Relaxed structures from a DFT study of Al on Mo's site in a stack of amorphous Al2O3 between Mo(110) electrodes

They can include metastable forms and reference structures, such as a clean host or a free molecule. Learned potentials proposed many of the starting structures, and made any amorphous part.

A periodic cell (Al67Mo79O99), relaxed in r2SCAN:
245
Lattice="10.3305 0 0 -0.961 10.8722 0 0.2817 -0.5914 27.2371" pbc="T T T"
Mo 1.249 0.757 0.019
Mo 8.729 4.213 0.023
Mo 0.812 6.169 0.045
Mo 3.176 8.23 -0.002
Mo 5.446 10.573 0.037
Mo 8.926 1.437 0.059
Mo 3.629 2.839 0.064
Mo 6.082 4.978 0.086
Mo 8.533 6.87 0.054
Mo 7.006 8.662 2.122
Mo 1.752 9.989 2.144
Mo 7.758 0.517 2.183
Mo 5.087 1.197 2.179
Mo 2.469 1.843 2.155
Mo -0.153 2.524 2.196
Mo 7.501 3.192 2.198
Mo 4.869 3.908 2.169
Mo 2.242 4.552 2.176
Mo -0.367 5.192 2.184
Mo 7.285 5.961 2.205
Mo 4.611 6.614 2.192
Mo 1.984 7.248 2.171
Mo -0.645 7.944 2.194
Mo 4.364 9.349 2.151
Mo -0.877 10.663 2.194
Mo 3.902 0.157 4.397
Mo 1.278 0.797 4.417
Mo 8.947 1.504 4.414
Mo 6.316 2.184 4.413
Mo 3.657 2.86 4.409
Mo 1.035 3.513 4.389
Mo 8.716 4.219 4.419
Mo 6.064 4.902 4.422
Mo 3.434 5.574 4.408
Mo 0.791 6.254 4.403
Mo 8.465 6.946 4.366
Mo 5.814 7.64 4.404
Mo 3.183 8.312 4.418
Mo 0.565 8.957 4.407
Mo 8.22 9.667 4.404
Mo 5.587 10.344 4.389
Mo 5.126 1.147 6.615
Mo -0.158 2.535 6.649
Mo 7.537 3.224 6.649
Mo 2.242 4.591 6.635
Mo -0.396 5.223 6.572
Mo 7.251 5.903 6.6
Mo 4.633 6.64 6.629
Mo -0.652 8.001 6.623
Mo 6.999 8.649 6.599
Mo 4.368 9.325 6.635
Mo -0.872 10.696 6.589
Mo 7.78 0.482 6.685
Mo 2.476 1.854 6.674
Mo 4.886 3.874 6.679
Mo 1.981 7.273 6.654
Mo 1.758 9.984 6.683
Mo 8.5 6.884 8.643
Mo 3.36 5.487 8.74
Mo 3.891 0.119 8.818
Mo 9.141 1.537 8.778
Mo 3.688 2.76 8.809
Mo 8.774 4.276 8.846
Mo 5.794 7.598 8.754
Mo 0.523 9.009 8.788
Al 8.2 9.639 8.813
Mo 1.281 0.73 8.926
Mo 6.229 2.132 8.927
Mo 0.958 3.683 8.873
Mo 5.964 4.941 8.877
Mo 0.683 6.303 8.911
Mo 3.146 8.169 8.871
Mo 5.595 10.424 8.898
O 7.183 3.703 9.979
O 2.693 4.044 10.232
O 9.798 3.118 10.299
O 1.362 7.682 10.417
O 4.412 7.752 10.732
O 3.965 -0.236 11.033
Al 7.743 0.577 11.037
O 1.142 0.998 11.07
Al 4.939 1.407 11.139
Al 8.466 6.589 11.13
Al 9.485 10.395 11.089
O 5.447 4.91 11.202
Al 4.454 9.513 11.158
Al 5.34 6.562 11.624
Al 6.839 3.903 11.717
O 3.421 1.962 11.922
O 8.008 2.218 11.944
Al 2.591 3.472 11.895
Al 2.519 0.322 11.987
O 7.003 7.056 12.044
Al 9.585 3.246 12.131
O 8.467 4.817 12.089
Al 0.787 7.938 12.095
O 9.029 -0.209 12.171
O 0.434 9.654 12.151
O 9.622 7.045 12.476
O 0.95 3.706 12.56
O 5.882 1.038 12.728
O 4.05 9.403 12.933
O 4.914 6.897 13.339
O 6.278 3.515 13.388
O 3.259 4.147 13.416
O 1.86 7.554 13.53
Al 8.995 5.703 13.587
O 2.996 0.183 13.737
Al 7.41 2.124 13.657
Al 4.81 0.143 13.808
Al 6.644 7.33 13.771
Al 3.612 7.982 13.823
Al 7.935 10.312 13.908
O 8.998 3.101 14.002
Al 1.608 4.295 14.243
O 7.034 8.903 14.209
Al 4.763 3.722 14.294
O 0.152 5.495 14.447
O 7.615 6.086 14.614
O 7.817 0.701 14.664
O 10.441 -0.307 14.858
Al 1.899 -0.148 15.075
Al 1.201 6.796 15.082
O 4.591 2.205 15.161
O 1.028 3.065 15.302
O 4.419 10.428 15.333
O 5.182 5.093 15.36
O 2.416 5.563 15.396
O 3.812 7.858 15.579
Al 9.576 3.315 15.739
O 1.676 9.318 15.867
Al 3.941 6.134 16.045
Al 6.957 -0.105 16.102
Al 6.804 5.311 16.202
O 2.081 1.103 16.293
O 7.891 3.817 16.301
Al 9.871 -0.047 16.564
Al 3.748 1.617 16.566
Al 3.535 9.446 16.626
O 0.463 7.079 16.678
O 7.466 9.861 16.671
O 9.757 1.726 16.878
Al 1.376 2.669 17.104
O 6.699 6.841 17.135
O 0.215 4.147 17.242
O 6.819 1.218 17.283
Al 0.854 8.666 17.389
O 4.269 0.267 17.532
O 5.209 9.515 17.545
Al 6.724 8.507 17.649
O -0.293 10.002 17.571
O 3.151 2.891 17.69
Al 6.942 2.934 17.696
O 5.963 4.374 17.703
O 4.023 6.221 17.742
Al 0.411 5.727 17.914
O 2.615 8.675 18.085
Al 5.733 0.301 18.619
Al 9.518 1.918 18.669
Al 5.328 5.579 18.845
O 8.275 3.142 18.931
O 1.738 6.195 19.001
Al 3.254 7.203 19.005
O 0.853 2.332 19.053
O 9.378 0.27 19.192
O 5.583 2.172 19.216
O 9.529 5.941 19.159
O 0.359 8.435 19.186
Al 3.998 2.979 19.25
O 7.357 8.577 19.318
Al -0.556 9.948 19.434
Al 2.207 9.662 19.633
Al 8.388 4.76 19.689
O 3.981 4.635 19.837
O 4.953 7.194 19.753
O 3.763 10.306 19.934
O 1.887 -0.055 20.014
O 6.934 0.296 20.034
O 6.72 5.277 20.052
Al 0.808 7.042 20.311
Al 7.407 10.153 20.381
Al 1.588 1.623 20.499
Al 6.451 7.644 20.637
O 2.361 8.171 20.584
O 3.259 2.14 20.663
Al 6.521 1.878 20.882
O 9.049 9.842 21.151
O 9.108 4.586 21.346
Al 3.228 5.045 21.407
Al 4.738 10.093 21.392
O 8.117 2.021 21.507
O 6.289 9.2 21.472
O 5.647 3.308 21.601
O -0.354 7.466 21.621
O 1.915 6.149 21.672
O 0.58 2.051 21.949
Al 6.173 4.998 21.903
O 7.279 6.632 21.954
O 5.412 0.869 22.145
Al 9.349 2.988 22.114
O 4.608 5.871 22.133
Al 4.202 2.442 22.239
Al 8.984 6.16 22.15
Al 2.64 7.732 22.363
O 3.902 8.976 22.495
O 2.939 3.748 22.563
Al -0.453 9.078 22.584
O 1.382 -0.271 23.423
O 1.221 8.318 23.484
O 8.397 8.891 23.642
Al 0.685 1.329 23.651
O 6.162 4.736 23.75
O 9.268 3.505 23.795
Al 4.782 5.994 23.947
O 8.92 6.161 23.893
O 4.386 2.191 24.008
O 5.85 7.427 24.014
O 5.754 10.248 23.98
Al 5.495 0.728 24.069
O 9.299 0.962 24.052
O 3.322 7.152 24.067
Al 7.595 7.339 24.151
Al 4.612 8.796 24.195
Al 7.486 10.298 24.24
Al 2.373 3.954 24.261
O 1.162 5.311 24.432
O 6.726 1.978 24.703
O 1.48 2.5 24.703
Al 1.511 9.831 24.71
O 3.313 10.264 24.686
Al 5.48 3.436 24.849
O 3.901 4.678 24.898
Al 9.743 4.89 24.903
Al 1.667 7.031 24.875
Al 8.469 2.369 24.967
O 7.743 7.455 25.948
O 4.927 8.479 26.02
O 7.503 10.174 25.998
Mo 1.272 2.827 27.046
Mo 4.141 -0.336 27.085
Mo 3.743 5.009 27.112
Mo 0.859 8.405 27.136
Mo 6.553 1.728 27.155
Mo 6.082 7.056 27.197
Mo 8.589 8.968 27.223
